Relaxed structures from a DFT study of the reaction Si-O + H2O → Si-OH + H-O of one molecule with one Si-O bond in organosilicate glass (SiCOH) with one methyl group to each Si (modelled as Si22C22O33H66)

They can include metastable forms, forms that only their symmetry keeps from distorting, and reference structures, such as a clean host or a free molecule. Many lattices were held, and may come from another functional. Learned potentials proposed many of the starting structures, and made any amorphous part.

A cell of the film with the gas or its products, at a minimum along the reaction's path (22 C, 68 H, 34 O and 22 Si atoms), relaxed in r2SCAN+rVV10:
146
Lattice="11.0894 -0.0019 -0.0105 -0.0254 12.0279 0.3979 -0.02 0.3939 12.4046" pbc="T T T"
C 5.908 2.026 0.207
Si 4.791 3.487 0.193
O 1.334 7.035 0.338
H 1.153 1.645 0.369
C 0.906 2.701 0.512
H 0.364 8.679 0.546
O -0.021 9.568 0.462
O 5.619 4.825 0.632
H 10.957 2.754 0.836
O 6.172 7.359 0.968
Si 6.368 8.989 1.045
H 6.3 1.844 1.212
O 3.587 3.288 1.271
O 3.71 6.542 1.264
H 3.985 9.535 1.333
H 10.587 9.72 1.277
Si 5.266 6.141 1.53
Si 2.141 6.527 1.674
H 10.789 0.148 1.828
Si 2.042 3.438 1.752
H 9.458 4.181 1.834
H 8.962 2.479 1.851
H 10.039 7.084 1.897
O 7.741 9.267 1.897
C 4.899 9.733 1.906
O 1.685 5.01 2.023
H 5.005 10.818 2.007
H 7.77 3.749 2.142
H 8.492 6.309 2.239
C 8.809 3.453 2.329
H 1.042 11.077 2.359
C 9.265 6.959 2.658
H 2.012 8.697 2.805
H 4.764 9.317 2.912
C 0.387 11.733 2.942
H 7.442 12.045 2.869
H 1.019 0.509 2.966
C 1.813 7.658 3.086
Si 8.556 8.588 3.127
O 1.915 2.687 3.187
C 5.514 5.801 3.324
H 6.098 0.618 3.431
H 0.781 7.603 3.444
H 9.709 6.445 3.513
O 9.782 9.583 3.494
H 4.881 4.956 3.626
H 6.546 5.552 3.589
C 6.955 11.998 3.849
H 5.224 6.668 3.928
H 2.471 7.416 3.928
H 6.611 10.968 3.989
Si 9.152 3.35 4.139
Si 10.58 10.797 4.233
O 10.748 3.288 4.425
O 7.515 8.439 4.372
Si 1.215 2.907 4.645
Si 8.138 0.466 4.794
O 8.409 2.059 4.763
O 8.552 4.661 4.888
H 3.791 11.946 4.94
H 4.362 1.521 5.047
H 2.102 5.173 5.039
O 9.533 11.727 5.045
O 0.525 10.151 5.314
C 3.995 0.556 5.416
O 1.311 1.487 5.432
C 2.127 4.216 5.572
H 10.374 7.323 5.566
H 3.178 3.928 5.687
H 0.085 5.758 5.766
Si 7.374 8.197 5.974
H 4.929 8.138 6.104
Si 8.785 5.536 6.238
C 10.409 6.413 6.175
O 7.565 6.618 6.325
H 5.541 9.798 6.28
Si 2.439 0.775 6.374
H 1.745 7.818 6.382
H 4.771 12.137 6.409
C 5.719 8.751 6.549
H 1.719 4.361 6.578
O 7.454 12.129 6.631
O 8.579 9.045 6.662
Si 0.934 10.082 6.888
H 10.728 6.698 7.181
C 1.918 8.548 7.178
H 2.988 8.775 7.206
O 1.824 11.381 7.285
O 8.707 4.531 7.511
H 5.638 8.661 7.638
O 2.728 1.713 7.675
O 10.684 10.115 7.801
H 3.187 5.962 7.96
O 8.991 1.187 8.114
H 4.562 4.856 8.085
H 1.637 8.082 8.127
Si 9.201 9.546 8.068
Si 7.755 12.174 8.227
H 5.832 1.552 8.296
C 6.236 0.623 8.713
C 3.93 5.549 8.651
O 8.247 10.689 8.699
O 0.377 1.697 8.832
H 4.563 6.372 8.995
H 5.437 11.881 9.014
Si 1.953 1.953 9.092
Si 8.858 4.597 9.133
O 9.238 8.314 9.101
Si 9.932 1.696 9.34
O 2.148 3.509 9.524
O 9.903 5.795 9.481
H 6.785 5.832 9.575
O 9.494 3.22 9.692
H 6.516 4.089 9.661
H 3.303 8.565 9.706
H 6.414 0.78 9.782
C 7.221 4.887 9.917
Si 3.092 4.711 10.06
Si 9.935 7.28 10.135
C 2.638 0.781 10.339
O 0.416 7.695 10.295
H 2.549 11.792 10.333
H 3.693 0.999 10.537
C 9.735 0.652 10.845
C 3.092 8.5 10.777
O 2.162 5.77 10.88
H 7.297 4.93 11.008
O 4.165 4.076 11.104
H 2.812 9.5 11.127
H 5.678 9.979 11.145
H 10.043 11.649 11.09
H 8.689 0.622 11.171
Si 1.734 7.315 11.152
H 7.425 9.688 11.228
H 2.095 0.795 11.288
H 4.009 8.202 11.296
H 7.975 7.155 11.605
H 10.323 1.066 11.671
C 9.05 7.303 11.734
C 6.57 10.106 11.767
H 6.74 2.572 11.939
H 0.952 3.603 11.949
H 6.748 11.183 11.868
H 9.204 8.257 12.248
H 5.353 1.52 12.291
H 9.419 6.501 12.38

A cell of the film with the gas or its products, at a minimum along the reaction's path (22 C, 68 H, 34 O and 22 Si atoms), relaxed in r2SCAN+rVV10:
146
Lattice="11.0894 -0.0019 -0.0105 -0.0254 12.0279 0.3979 -0.02 0.3939 12.4046" pbc="T T T"
C 5.442 2.287 0.24
O 5.09 5.136 0.415
H 11.046 2.493 0.62
C 0.193 3.565 0.642
O 3.023 3.559 0.838
O 6.104 7.47 0.914
H 10.407 4.087 1.026
Si 6.448 9.077 0.981
H 5.575 2.117 1.313
H 4.114 9.735 1.315
Si 5.074 6.353 1.485
O 3.597 7.041 1.559
O 1.101 7.839 1.618
Si 1.682 3.865 1.684
O 7.859 9.224 1.815
C 5.053 9.95 1.838
H 8.259 6.301 1.861
H 5.197 11.035 1.853
H 8.799 2.409 1.994
H 8.474 4.145 2.071
H 0.396 8.252 2.147
H 10.76 11.784 2.057
H 9.952 6.478 2.346
O 1.713 5.359 2.355
Si 2.216 6.903 2.398
H 1.162 10.896 2.385
H 7.35 0.26 2.457
C 8.353 3.202 2.605
H 7.28 2.995 2.679
C 8.919 6.653 2.657
H 0.848 0.358 2.883
H 4.943 9.609 2.875
C 0.368 11.486 2.859
O 1.704 2.836 2.957
Si 8.573 8.423 3.036
H 6.49 5.234 3.2
C 5.521 5.738 3.168
O 10.013 9.137 3.35
C 6.907 0.155 3.453
H 4.766 5.02 3.512
H 8.727 6.045 3.545
H 6.12 0.905 3.566
H 5.558 6.554 3.897
H 6.414 11.196 3.897
C 2.435 7.533 4.11
H 2.756 8.58 4.061
Si 10.58 10.48 4.114
Si 9.079 3.2 4.302
O 10.671 3.507 4.327
O 7.562 8.534 4.308
Si 1.12 3.005 4.472
H 3.192 6.971 4.665
H 1.506 7.515 4.688
Si 8.188 0.267 4.766
H 4.201 1.421 4.806
O 9.35 11.255 4.809
H 3.615 11.824 4.803
O 8.836 1.735 4.929
H 1.969 5.222 5.036
C 3.821 0.487 5.237
O 1.184 1.542 5.19
O 8.343 4.312 5.226
H 10.567 6.407 5.305
O 0.497 9.969 5.287
H 3.187 3.974 5.351
C 2.121 4.217 5.428
H 4.903 8.238 5.801
Si 7.343 8.19 5.882
O 7.485 6.591 6.131
Si 2.27 0.818 6.175
H 5.559 9.829 6.236
C 10.301 6.101 6.323
H 4.585 12.098 6.267
Si 8.587 5.419 6.392
C 5.671 8.75 6.389
H 1.866 4.218 6.491
H 2.906 8.772 6.521
O 7.495 11.931 6.599
H 11.027 5.353 6.654
O 8.518 8.959 6.687
Si 0.888 10.059 6.866
H 10.399 6.969 6.98
H 4.182 5.344 7.163
H 1.65 7.723 7.204
C 2.086 8.725 7.241
O 1.585 11.492 7.164
O 2.613 1.778 7.443
H 5.477 8.532 7.445
H 5.051 3.957 7.831
O 8.29 4.728 7.83
O 10.645 10.001 7.782
O 8.913 1.173 8.085
H 5.76 1.429 8.137
C 4.636 4.941 8.074
Si 9.156 9.463 8.076
H 2.515 8.864 8.234
Si 7.736 12.093 8.199
H 5.469 5.595 8.346
C 6.173 0.531 8.609
O 0.252 2.081 8.554
O 8.262 10.641 8.735
Si 1.846 2.276 8.794
H 5.402 11.761 8.916
O 2.143 3.865 8.971
O 9.165 8.226 9.107
Si 9.897 1.787 9.225
Si 8.739 4.679 9.394
Si 3.369 4.849 9.405
O 9.945 5.753 9.628
O 2.781 6.341 9.641
H 6.308 0.743 9.675
O 9.281 3.193 9.753
O 0.549 7.781 9.845
Si 10.099 7.31 10.076
H 3.107 9.516 10.13
C 2.471 1.325 10.245
H 3.565 1.383 10.269
H 6.49 4.376 10.303
H 6.937 6.081 10.345
C 7.318 5.065 10.491
C 10.06 0.615 10.643
Si 1.945 7.354 10.583
H 2.165 12.296 10.583
H 10.428 11.678 10.702
O 3.996 4.255 10.782
C 2.935 8.858 10.987
H 9.089 0.43 11.117
H 7.477 9.591 11.137
H 5.785 10.108 11.093
H 2.099 1.734 11.191
H 10.735 1.01 11.408
H 3.906 8.554 11.39
H 7.605 4.969 11.544
C 6.704 10.135 11.688
C 9.539 7.545 11.812
H 2.422 9.437 11.763
H 7.022 11.181 11.751
O 1.536 6.52 11.93
H 8.452 7.436 11.886
H 0.334 4.295 12.019
H 4.947 1.785 12.229
H 6.411 2.788 12.19
H 9.8 8.536 12.198
Si 4.343 4.15 12.359
H 9.989 6.792 12.463
H 1.08 7.079 12.588

A cell of the film after the reaction (22 C, 68 H, 34 O and 22 Si atoms), relaxed in r2SCAN+rVV10:
146
Lattice="11.0894 -0.0019 -0.0105 -0.0254 12.0279 0.3979 -0.02 0.3939 12.4046" pbc="T T T"
C 5.486 2.302 0.217
O 5.09 5.148 0.402
H 11.069 2.49 0.64
C 0.229 3.559 0.642
O 3.055 3.538 0.85
O 6.13 7.464 0.927
H 10.445 4.099 1.004
Si 6.473 9.071 0.974
H 5.65 2.135 1.286
H 4.143 9.749 1.297
Si 5.086 6.354 1.483
O 3.617 7.063 1.559
O 1.111 7.832 1.613
Si 1.714 3.859 1.69
H 8.3 6.304 1.843
O 7.886 9.223 1.805
C 5.081 9.954 1.825
H 5.235 11.037 1.845
H 8.819 2.408 1.988
H 8.516 4.148 2.064
H 0.409 8.248 2.145
H 10.717 11.791 2.052
O 1.751 5.358 2.349
H 9.975 6.465 2.393
Si 2.234 6.908 2.393
H 1.144 10.945 2.373
H 7.339 0.24 2.455
C 8.377 3.206 2.595
H 7.3 3.014 2.655
C 8.931 6.65 2.664
H 0.797 0.399 2.871
H 4.964 9.609 2.86
C 0.338 11.515 2.851
O 1.722 2.842 2.972
Si 8.591 8.423 3.032
H 6.476 5.184 3.181
C 5.522 5.714 3.159
O 10.033 9.133 3.347
C 6.901 0.153 3.455
H 4.748 5.011 3.496
H 8.7 6.043 3.543
H 6.124 0.914 3.564
H 5.583 6.518 3.9
H 6.393 11.201 3.913
C 2.444 7.54 4.104
H 2.757 8.59 4.055
Si 10.581 10.486 4.109
Si 9.09 3.191 4.298
O 10.679 3.509 4.327
O 7.576 8.546 4.299
Si 1.13 3.014 4.482
H 3.207 6.984 4.657
H 1.517 7.513 4.683
Si 8.187 0.259 4.762
O 9.337 11.23 4.816
H 3.644 11.883 4.829
H 4.237 1.459 4.901
O 8.854 1.72 4.911
H 1.964 5.238 5.054
O 1.195 1.554 5.204
O 8.344 4.288 5.233
C 3.837 0.516 5.29
H 10.596 6.349 5.312
O 0.515 9.989 5.274
H 3.187 3.995 5.37
C 2.119 4.231 5.442
H 4.903 8.216 5.757
Si 7.342 8.185 5.868
O 7.488 6.584 6.096
Si 2.268 0.831 6.202
H 5.54 9.807 6.219
C 10.3 6.081 6.333
H 4.583 12.097 6.323
Si 8.581 5.411 6.385
C 5.66 8.728 6.36
H 1.858 4.227 6.503
H 2.914 8.781 6.522
O 7.486 11.94 6.595
H 11.011 5.34 6.708
O 8.502 8.947 6.7
Si 0.892 10.067 6.858
H 10.39 6.97 6.963
H 4.154 5.335 7.16
H 1.657 7.731 7.202
C 2.091 8.734 7.238
O 1.581 11.499 7.173
H 5.456 8.493 7.411
O 2.584 1.787 7.48
H 4.981 3.903 7.786
O 8.264 4.744 7.83
O 10.642 9.996 7.762
O 8.874 1.195 8.093
H 5.728 1.403 8.145
C 4.609 4.897 8.056
Si 9.155 9.466 8.075
H 2.514 8.877 8.233
Si 7.719 12.095 8.197
H 5.471 5.515 8.322
C 6.149 0.504 8.608
O 0.211 2.099 8.569
O 8.268 10.65 8.73
Si 1.804 2.278 8.825
H 5.385 11.728 8.906
O 2.112 3.864 9.01
O 9.177 8.243 9.123
Si 9.853 1.809 9.236
Si 8.716 4.706 9.393
Si 3.36 4.836 9.406
O 9.94 5.761 9.619
O 2.8 6.34 9.631
H 6.281 0.706 9.676
O 9.233 3.215 9.763
O 0.563 7.773 9.844
Si 10.111 7.313 10.077
H 3.122 9.514 10.124
C 2.397 1.303 10.276
H 3.492 1.313 10.301
H 6.467 4.435 10.301
H 6.922 6.138 10.309
C 7.297 5.123 10.48
Si 1.963 7.35 10.577
H 2.047 12.287 10.604
C 9.997 0.646 10.663
H 10.331 11.692 10.734
O 3.998 4.247 10.781
C 2.953 8.853 10.979
H 9.024 0.5 11.145
H 7.492 9.559 11.122
H 5.803 10.089 11.086
H 2.038 1.717 11.225
H 10.689 1.03 11.419
H 3.927 8.545 11.374
H 7.573 5.048 11.537
C 6.726 10.112 11.674
H 7.054 11.157 11.727
C 9.562 7.532 11.819
H 2.449 9.431 11.762
O 1.564 6.511 11.925
H 8.474 7.432 11.893
H 0.386 4.267 12.015
H 6.442 2.814 12.142
H 4.991 1.794 12.221
H 9.83 8.518 12.216
Si 4.361 4.149 12.354
H 10.006 6.77 12.462
H 1.101 7.064 12.583

A cell of the film after the gas was taken out (22 C, 66 H, 33 O and 22 Si atoms), relaxed in r2SCAN+rVV10:
143
Lattice="11.0894 -0.0019 -0.0105 -0.0254 12.0279 0.3979 -0.02 0.3939 12.4046" pbc="T T T"
Si 4.73 3.495 0.147
C 5.834 2.023 0.207
H 0.977 1.74 0.27
O 1.337 7.075 0.323
C 0.796 2.812 0.395
O 5.562 4.824 0.605
H 10.842 2.933 0.684
O 6.165 7.342 0.993
Si 6.357 8.97 1.128
H 6.202 1.858 1.224
O 3.487 3.303 1.18
O 3.689 6.559 1.286
Si 5.237 6.126 1.532
H 3.978 9.459 1.497
Si 1.945 3.474 1.667
Si 2.11 6.56 1.665
H 8.94 2.472 1.903
H 9.407 4.183 1.88
H 10.073 7.104 1.919
O 1.636 5.042 2.003
O 7.749 9.229 1.954
C 4.903 9.674 2.045
H 10.6 12.032 2.134
H 7.728 3.724 2.198
H 8.534 6.288 2.218
H 4.987 10.759 2.155
H 0.86 10.898 2.22
C 8.773 3.445 2.38
H 0.966 0.399 2.722
C 9.295 6.932 2.667
C 0.278 11.616 2.808
H 2.047 8.701 2.86
H 7.459 12.015 2.897
H 4.809 9.242 3.048
O 1.783 2.659 3.063
C 1.798 7.664 3.102
Si 8.547 8.527 3.185
C 5.495 5.738 3.315
H 0.762 7.642 3.447
H 6.106 0.538 3.474
H 9.74 6.394 3.507
H 4.891 4.863 3.588
H 6.536 5.52 3.572
O 9.717 9.52 3.679
H 5.177 6.576 3.946
H 2.438 7.368 3.942
C 6.985 11.951 3.883
H 6.679 10.909 4.026
Si 9.124 3.342 4.188
Si 10.567 10.784 4.23
O 7.464 8.297 4.387
O 10.718 3.251 4.471
Si 1.199 2.877 4.572
Si 8.159 0.458 4.82
O 8.355 2.064 4.808
O 8.549 4.658 4.946
H 2.099 5.147 4.897
O 9.589 11.794 5.04
H 3.837 11.867 4.983
H 4.451 1.427 5.096
O 1.363 1.459 5.348
O 0.592 10.224 5.281
C 2.158 4.197 5.437
C 4.03 0.482 5.457
H 3.215 3.914 5.503
H 10.363 7.326 5.602
H 0.095 5.768 5.769
Si 7.336 8.138 6
C 10.423 6.411 6.203
H 4.898 7.995 6.163
H 5.446 9.686 6.199
Si 8.807 5.522 6.299
Si 2.449 0.775 6.353
O 7.576 6.586 6.434
H 1.751 7.844 6.37
H 1.802 4.35 6.461
C 5.667 8.672 6.549
H 4.763 12.041 6.488
O 8.511 9.056 6.651
O 7.498 12.085 6.657
Si 0.944 10.11 6.866
H 10.764 6.691 7.203
C 1.937 8.584 7.153
H 3.006 8.814 7.158
O 1.798 11.416 7.322
O 2.725 1.765 7.618
O 8.77 4.51 7.57
H 5.596 8.667 7.643
O 10.666 10.096 7.737
H 3.258 6.064 7.926
Si 9.194 9.521 8.04
O 9.014 1.172 8.137
H 4.618 4.942 8.063
H 1.676 8.13 8.113
H 5.865 1.526 8.322
Si 7.787 12.147 8.254
C 3.983 5.635 8.626
C 6.266 0.594 8.737
O 8.28 10.664 8.735
O 0.401 1.738 8.829
Si 1.977 2.046 9.04
H 4.619 6.447 8.992
O 9.26 8.261 9.038
H 5.469 11.852 9.033
Si 8.892 4.584 9.194
Si 9.963 1.69 9.351
O 2.145 3.62 9.41
O 9.945 5.771 9.565
H 6.837 5.856 9.605
H 6.534 4.119 9.686
H 3.314 8.623 9.701
H 6.444 0.747 9.807
O 9.494 3.19 9.758
Si 3.107 4.783 10.004
C 7.25 4.903 9.953
Si 9.968 7.293 10.13
C 2.725 0.954 10.326
O 0.44 7.744 10.268
H 3.8 1.147 10.401
H 2.564 11.934 10.435
C 9.816 0.58 10.817
O 2.192 5.832 10.849
C 3.115 8.549 10.774
O 4.153 4.084 11.038
H 7.31 4.944 11.045
H 10.062 11.58 10.953
H 2.866 9.551 11.14
H 8.791 0.563 11.206
Si 1.749 7.371 11.152
H 2.283 1.098 11.315
H 4.033 8.225 11.276
H 7.333 9.733 11.278
H 5.597 10.087 11.285
H 10.471 0.911 11.627
H 8.017 7.247 11.63
C 9.096 7.389 11.737
H 0.904 3.697 11.83
C 6.518 10.156 11.874
H 6.682 2.55 11.956
H 6.735 11.221 12.018
H 9.263 8.348 12.236
H 5.278 1.515 12.297
H 9.47 6.601 12.397

A cell of the film with the gas or its products, at a minimum along the reaction's path (22 C, 68 H, 34 O and 22 Si atoms), relaxed in r2SCAN+rVV10:
146
Lattice="11.7805 -0.0868 0.4694 -0.0951 12.0112 -0.5051 0.4679 -0.5009 11.1745" pbc="T T T"
O 1.245 5.594 -0.122
H 8.419 10.957 0.044
O 0.931 10.713 0.352
C 10.638 0.28 0.6
H 11.224 1.205 0.611
Si 2.666 5.727 0.668
Si 2.515 10.828 0.72
H 2.735 1.256 1.009
O 2.908 7.285 1.042
H 7.838 7.765 1.019
H 5.641 8.931 0.978
H 10.294 3.493 1.088
O 7.249 2.699 1.212
H 9.381 5.003 1.163
H 6.806 11.684 1.227
C 8.846 8.106 1.27
H 10.225 0.143 1.606
H 4.22 0.564 1.634
C 3.13 0.512 1.706
C 9.686 4.126 1.744
H 5.737 7.361 1.789
H 8.744 9.076 1.762
C 5.36 8.386 1.886
O 2.826 9.781 1.921
H 2.561 3.627 1.977
H 9.29 7.397 1.973
Si 3.531 8.323 2.15
H 0.896 1.679 2.202
C 2.735 4.685 2.188
Si 8.205 3.247 2.419
H 10.337 4.484 2.549
H 3.745 4.765 2.611
H 2.838 0.787 2.723
H 5.944 0.791 2.699
H 5.887 8.849 2.728
H 6.026 11.123 2.717
C 6.646 -0.049 2.757
C 0.219 2.162 2.907
H 10.986 2.015 2.977
H 0.49 3.217 2.985
H 2.024 5.005 2.957
H 6.947 5.286 2.996
H 11.203 9.013 3.013
O 8.676 1.911 3.249
O 9.15 11.416 3.37
C 7.205 4.356 3.518
Si 8.049 0.513 3.793
H 6.277 3.869 3.832
C 3.109 7.783 3.869
H 9.816 8.403 3.935
H 2.026 7.679 3.997
C 10.69 9.059 3.98
H 3.577 6.826 4.118
H 3.409 11.203 4.248
H 7.757 4.62 4.427
Si 10.242 10.787 4.414
O 11.59 11.691 4.4
H 4.62 0.556 4.638
Si 0.219 1.363 4.553
H 3.463 8.52 4.6
H 11.365 8.664 4.746
H 0.349 5.074 4.843
H 7.472 8.865 4.872
H 4.061 4.847 5.098
C 4.026 -0.04 5.336
O 7.472 0.748 5.295
O 1.643 1.535 5.306
H 1.499 9.913 5.34
H 6.604 10.322 5.374
H 4.621 11.477 5.522
H 1.642 5.914 5.707
C 7.132 9.436 5.744
H 1.554 4.141 5.751
C 0.96 5.06 5.753
O 10.816 1.959 5.897
O 9.592 10.866 5.918
H 5.352 5.605 6.048
C 4.432 5.016 6.114
Si 2.843 1.017 6.27
O 6.119 2.795 6.274
H 7.827 6.503 6.3
H 6.418 8.815 6.292
C 1.182 9.629 6.349
H 1.386 8.563 6.481
Si 7.189 1.632 6.601
H 3.684 5.604 6.653
O 3.552 2.368 6.823
Si 8.569 9.948 6.787
H 11.877 9.681 6.877
Si 4.777 3.422 6.959
O 8.545 2.275 7.174
Si 10.16 2.375 7.317
H 8.308 5.128 7.301
C 8.049 6.189 7.326
O 9.414 8.685 7.339
O 2.217 0.2 7.534
O 10.462 3.948 7.579
O 10.889 6.539 7.647
Si 1.988 10.693 7.617
O 6.521 0.668 7.723
Si 11.618 5.078 7.674
H 7.139 6.304 7.922
H 5.323 7.873 7.917
Si 9.439 7.198 8.004
O 3.48 10.148 7.992
O 8.076 10.812 8.092
O 5.048 3.672 8.539
H 1.482 7.88 8.5
H 10.577 0.3 8.566
O 0.62 4.958 8.624
C 10.802 1.363 8.704
H 2.935 6.892 8.736
H 11.89 1.465 8.791
C 5.451 8.268 8.928
Si 7.013 -0.133 9.044
H 7.715 3.88 9.015
O 1.083 10.761 8.96
H 6.523 8.371 9.133
O 5.646 11.115 9.145
C 2.048 7.298 9.234
Si 4.583 9.882 9.162
H 2.207 2.84 9.279
H 3.087 1.344 9.619
H 10.356 1.685 9.649
O 9.342 7.377 9.613
H 5.061 7.519 9.626
H 8.418 9.998 9.84
Si 0.978 5.95 9.878
C 2.914 2.366 9.967
Si 4.495 3.311 10.028
C 8.042 3.773 10.05
H 2.382 7.971 10.025
O 7.657 0.892 10.113
H 9.135 3.735 10.056
H 7.738 4.681 10.586
O 3.852 9.88 10.6
O 11.163 9.032 10.652
Si 7.259 2.307 10.843
O 5.635 2.439 10.794
O 4.309 4.732 10.817
O 8.237 9.886 10.788
Si 12.079 10.361 10.816
H 2.426 2.325 10.947
Si 10.31 7.663 10.898
O 11.381 6.435 10.975
H 10.285 -0.071 11.066

A cell of the film with the gas or its products, at a minimum along the reaction's path (22 C, 68 H, 34 O and 22 Si atoms), relaxed in r2SCAN+rVV10:
146
Lattice="11.7805 -0.0868 0.4694 -0.0951 12.0112 -0.5051 0.4679 -0.5009 11.1745" pbc="T T T"
O 1.22 5.557 -0.108
O 0.934 10.836 0.323
C 10.439 0.168 0.595
H 10.857 1.178 0.561
Si 2.651 5.682 0.672
Si 2.521 10.836 0.686
H 2.972 1.248 1.009
O 2.911 7.237 1.039
H 7.974 7.764 1.125
O 7.312 2.692 1.218
H 7.264 11.64 1.167
H 10.303 3.662 1.253
H 9.328 5.133 1.315
C 8.949 8.234 1.284
H 5.697 8.781 1.254
H 10.089 -0.023 1.614
H 8.761 9.249 1.644
C 3.217 0.472 1.739
H 4.307 0.433 1.808
C 9.638 4.254 1.891
O 2.775 9.74 1.853
H 2.556 3.578 1.977
H 0.849 1.61 2.127
H 9.48 7.671 2.054
C 2.71 4.639 2.192
H 5.673 7.31 2.245
Si 3.439 8.283 2.188
C 5.284 8.333 2.164
H 6.134 0.639 2.449
Si 8.163 3.302 2.475
H 6.312 10.984 2.502
C 6.896 -0.124 2.631
H 3.71 4.735 2.634
H 2.826 0.767 2.717
H 10.232 4.613 2.739
C 0.174 2.115 2.821
H 0.398 3.184 2.81
H 10.932 1.897 2.933
H 1.979 4.944 2.947
H 6.729 5.252 2.912
H 5.67 8.893 3.024
H 11.275 9.099 3.03
O 8.655 2.009 3.356
C 7.031 4.366 3.485
O 9.288 11.544 3.452
Si 8.114 0.546 3.815
H 6.127 3.819 3.771
H 1.755 7.681 3.912
C 2.845 7.762 3.86
H 9.902 8.486 3.978
C 10.782 9.134 4.007
H 3.275 6.795 4.14
H 3.359 11.186 4.264
H 7.512 4.706 4.409
Si 0.282 1.43 4.515
Si 10.356 10.858 4.475
H 4.637 0.48 4.621
H 3.167 8.489 4.614
H 0.256 5.127 4.841
H 11.47 8.727 4.754
H 7.606 8.971 4.773
O 11.815 -0.273 4.994
H 4.084 4.859 5.115
O 1.747 1.691 5.163
C 4.003 -0.06 5.332
O 7.405 0.709 5.277
H 6.687 10.377 5.318
H 1.423 9.925 5.385
H 4.563 11.451 5.548
H 1.495 4.193 5.701
C 0.886 5.102 5.739
H 1.553 5.968 5.701
C 7.227 9.49 5.662
O 10.908 2.029 5.897
O 9.691 10.905 5.971
C 4.427 5.026 6.142
H 5.316 5.663 6.106
Si 2.841 1.078 6.2
H 6.512 8.823 6.152
O 6.162 2.819 6.281
H 7.717 6.564 6.421
C 1.196 9.632 6.414
Si 7.191 1.613 6.587
H 1.561 8.613 6.563
H 3.638 5.562 6.677
O 3.604 2.365 6.824
Si 8.622 9.98 6.774
Si 4.814 3.431 6.968
H 11.887 9.527 6.994
O 8.584 2.205 7.12
Si 10.188 2.366 7.31
H 8.301 5.165 7.331
O 9.431 8.683 7.308
O 2.061 0.306 7.406
C 8.013 6.215 7.417
O 10.423 3.948 7.609
Si 1.921 10.842 7.596
O 6.511 0.681 7.737
Si 11.588 5.069 7.694
O 10.86 6.532 7.75
H 4.746 7.886 7.771
Si 9.422 7.234 8.042
O 3.463 10.46 7.977
H 7.137 6.272 8.07
O 8.096 10.825 8.068
H 6.317 8.438 8.365
H 10.691 0.285 8.514
H 1.547 7.821 8.489
O 5.087 3.664 8.551
O 0.645 4.917 8.609
C 5.262 8.329 8.629
C 10.811 1.356 8.705
H 2.975 6.823 8.844
H 11.874 1.547 8.883
Si 7.055 -0.125 9.034
H 7.809 3.836 9.005
O 1.038 10.92 8.952
Si 4.53 9.963 9.092
O 5.729 11.078 9.2
H 2.26 2.758 9.259
C 2.062 7.253 9.269
H 5.204 7.626 9.466
H 3.176 1.281 9.587
H 10.262 1.595 9.619
O 9.313 7.517 9.65
C 2.973 2.294 9.948
Si 0.971 5.904 9.874
Si 4.526 3.281 10.032
O 7.686 0.886 10.12
H 9.187 3.736 10.11
C 8.094 3.761 10.056
H 2.354 7.938 10.066
H 7.937 8.793 10.21
H 6.934 9.965 10.366
O 3.829 9.881 10.541
H 7.754 4.677 10.557
O 11.311 8.983 10.594
O 5.681 2.442 10.814
O 4.288 4.693 10.816
Si 12.057 10.415 10.797
H 2.478 2.223 10.923
Si 7.305 2.303 10.856
O 11.341 6.377 10.922
Si 10.379 7.688 10.894
O 7.452 9.319 10.867
H 10.042 -0.372 11.099
